Relaxed surfaces of LaOBr (P4/nmm)

Miller indices refer to the conventional cell with roughly a = 4.1 Å, c = 7.4 Å. A slab's termination, or an adsorbate's site, needn't be the most stable one. Unless it was free, the lattice is the bulk crystal's, which may come from another functional.

A (001) slab (4 Br, 4 La and 4 O atoms), relaxed in r2SCAN+rVV10:
12
Lattice="4.1439 0 0 0 4.1439 0 0 0 28.4235" pbc="T T F"
Br 3.108 3.108 7.73
La 1.036 1.036 9.316
O 3.108 1.036 10.507
O 1.036 3.108 10.507
La 3.108 3.108 11.701
Br 1.036 1.036 13.192
Br 3.108 3.108 15.232
La 1.036 1.036 16.722
O 3.108 1.036 17.916
O 1.036 3.108 17.916
La 3.108 3.108 19.108
Br 1.036 1.036 20.694

A (001) slab (6 Br, 6 La and 6 O atoms), relaxed in r2SCAN+rVV10 with the first 6 atoms held:
18
Lattice="4.1439 0 0 0 4.1439 0 0 0 35.8332" pbc="T T F"
Br 3.108 3.108 15.23
La 1.036 1.036 16.721
O 3.108 1.036 17.917
O 1.036 3.108 17.917
La 3.108 3.108 19.112
Br 1.036 1.036 20.603
Br 3.108 3.108 7.73
La 1.036 1.036 9.316
O 3.108 1.036 10.507
O 1.036 3.108 10.507
La 3.108 3.108 11.701
Br 1.036 1.036 13.192
Br 3.108 3.108 22.641
La 1.036 1.036 24.132
O 3.108 1.036 25.326
O 1.036 3.108 25.326
La 3.108 3.108 26.518
Br 1.036 1.036 28.104
